Relaxed structures from a DFT study of the etch step (*O)2Si(OH)2 + HF(g) → (*O)2SiF(OH) + H2O(g) (HF replacing OH, with a neighbouring group of the surface as the proton's relay) on amorphous SiO2 with 4.1 OH per nm²

They can include metastable forms and reference structures, such as a clean host or a free molecule. Learned potentials proposed many of the starting structures, and made any amorphous part.

A slab (FH11O59Si29), relaxed in r2SCAN+rVV10 with the first 34 atoms held:
100
Lattice="12.0481 0 0 -0.1842 12.0409 0 0 0 25" pbc="T T F"
H 6.495 8.504 6
H 1.397 2.37 6.221
H 5.891 4.253 6.189
H 11.44 11.547 6.236
O 0.269 11.59 6.618
O 0.771 2.226 6.933
O 8.161 3.645 7.092
H 10.634 4.226 7.212
Si 6.606 3.958 7.436
Si 6.571 8.685 7.449
Si 0.771 0.764 7.654
O 7.192 10.182 7.744
H 2.94 4.14 7.884
Si 9.444 3.98 8.027
O 5.941 2.668 8.148
O 7.549 7.546 8.092
O 5.076 8.57 8.086
O 2.237 0.405 8.21
O 6.488 5.182 8.481
O 9.145 0.083 8.704
O 11.695 0.874 8.784
O 9.067 5.368 8.81
O 3.884 10.753 8.875
O 9.703 2.679 8.951
Si 7.654 6.183 8.968
Si 7.948 10.878 9
Si 3.326 0.06 9.346
Si 10.2 1.178 9.301
Si 4.285 9.267 9.312
O 8.806 9.659 9.647
O 2.968 8.441 9.835
O 6.863 11.426 10.101
O 5.329 9.28 10.562
O 2.308 11.819 10.685
Si 3.015 4.295 9.329
O 3.011 5.891 9.455
O 4.472 1.165 9.662
Si 5.368 2.516 9.673
O 4.386 3.75 9.987
O 1.81 3.589 10.156
O 7.324 6.42 10.536
Si 2.85 7.018 10.57
O 6.524 2.631 10.824
O 10.346 1.09 10.902
Si 9.201 9.479 11.214
O 1.406 6.78 11.276
O 11.732 3.268 11.547
O 10.69 9.993 11.491
O 4.135 7.025 11.573
Si 1.3 3.304 11.669
O 9.002 7.967 11.719
Si 7.105 11.491 11.705
O 9.046 3.179 11.772
Si 10.454 2.358 11.913
Si 4.956 8.401 11.909
O 7.953 0.865 12.043
Si 7.612 2.44 12.02
Si 7.654 7.094 11.958
Si 2.012 0.277 12.144
O 8.186 10.37 12.102
O 1.951 1.91 12.22
O 0.336 11.778 12.37
O 6.405 8.002 12.485
O 1.69 4.565 12.646
Si 1.171 6.114 12.741
O 5.86 11.312 12.722
O 3.96 9.25 12.849
Si 11.435 10.562 12.807
O 7.943 6.066 13.169
O 11.708 6.132 13.345
O 2.762 11.613 13.27
O 10.725 1.818 13.402
O 0.234 9.301 13.355
O 7.171 2.769 13.546
O 1.961 7.159 13.716
O 10.376 11.202 13.879
Si 3.362 10.265 13.96
Si 1.163 8.436 14.371
Si 5.945 11.281 14.374
Si 10.321 0.681 14.468
H 8.026 10.482 14.531
Si 8.205 6.499 14.718
O 8.758 0.893 14.805
O 9.715 7.056 14.845
O 6.23 0.735 14.935
Si 7.414 1.831 14.88
Si 11.229 6.522 14.875
O 2.276 9.484 14.885
O 7.141 10.281 14.859
O 4.572 10.669 14.935
H 7.101 8.451 15.146
O 7.137 7.501 15.346
O 0.138 7.741 15.421
F 8.099 5.169 15.568
O 11.283 0.927 15.743
O 11.252 5.235 15.847
H -0.026 4.669 15.913
O 7.369 2.686 16.226
H 7.593 3.621 16.191
H 11.179 0.38 16.523

A slab (FH11O59Si29), relaxed in r2SCAN+rVV10 with the first 34 atoms held:
100
Lattice="12.0481 0 0 -0.1842 12.0409 0 0 0 25" pbc="T T F"
H 6.495 8.504 6
H 1.397 2.37 6.221
H 5.891 4.253 6.189
H 11.44 11.547 6.235
O 0.269 11.591 6.618
O 0.771 2.226 6.933
O 8.161 3.645 7.092
H 10.633 4.226 7.212
Si 6.606 3.958 7.436
Si 6.571 8.685 7.449
Si 0.771 0.764 7.654
O 7.192 10.182 7.744
H 2.94 4.14 7.884
Si 9.444 3.98 8.027
O 5.941 2.668 8.148
O 7.549 7.546 8.092
O 5.076 8.57 8.086
O 2.237 0.405 8.21
O 6.488 5.182 8.481
O 9.145 0.083 8.704
O 11.695 0.874 8.784
O 9.067 5.368 8.81
O 3.884 10.753 8.875
O 9.703 2.679 8.951
Si 7.654 6.183 8.968
Si 7.948 10.878 9.001
Si 3.326 0.06 9.347
Si 10.2 1.178 9.301
Si 4.285 9.267 9.312
O 8.806 9.659 9.647
O 2.968 8.441 9.835
O 6.863 11.426 10.101
O 5.329 9.28 10.562
O 2.308 11.819 10.685
Si 3.014 4.292 9.328
O 3.006 5.89 9.45
O 4.47 1.166 9.66
Si 5.366 2.516 9.67
O 4.385 3.75 9.986
O 1.807 3.589 10.151
O 7.31 6.424 10.533
Si 2.841 7.017 10.563
O 6.529 2.635 10.807
O 10.337 1.089 10.903
Si 9.203 9.485 11.215
O 1.394 6.781 11.263
O 11.725 3.273 11.534
O 10.689 9.992 11.51
O 4.125 7.023 11.57
Si 1.292 3.304 11.663
O 8.996 7.966 11.715
Si 7.099 11.48 11.717
O 9.04 3.174 11.777
Si 10.451 2.358 11.916
Si 7.65 7.1 11.948
Si 4.943 8.402 11.902
Si 7.599 2.444 12.017
Si 2.007 0.277 12.142
O 7.92 0.866 12.067
O 8.182 10.361 12.091
O 1.944 1.912 12.216
O 0.337 11.77 12.369
O 6.38 7.972 12.505
O 1.688 4.569 12.638
Si 1.168 6.118 12.731
O 5.864 11.258 12.737
Si 11.409 10.585 12.833
O 3.951 9.239 12.853
O 7.954 6.055 13.151
O 2.765 11.62 13.267
O 10.742 1.834 13.403
O 11.711 6.123 13.353
O 0.191 9.316 13.406
O 7.125 2.821 13.521
O 1.954 7.175 13.697
O 10.361 11.255 13.883
Si 3.365 10.276 13.957
Si 1.157 8.446 14.375
Si 5.966 11.282 14.397
Si 10.283 0.722 14.483
Si 8.269 6.468 14.683
O 8.747 1.056 14.827
O 6.191 0.766 14.883
Si 7.348 1.885 14.864
Si 11.263 6.504 14.892
O 9.745 7.048 14.873
O 2.28 9.486 14.881
O 4.574 10.66 14.935
H 7.289 9.52 14.974
O 7.235 10.486 14.969
H 6.319 7.461 15.074
O 7.253 7.602 15.253
O 0.173 7.713 15.442
F 8.124 5.158 15.554
O 11.241 0.966 15.767
H -0.054 4.589 15.869
O 11.265 5.21 15.852
O 7.169 2.739 16.208
H 7.571 3.609 16.253
H 11.111 0.43 16.55
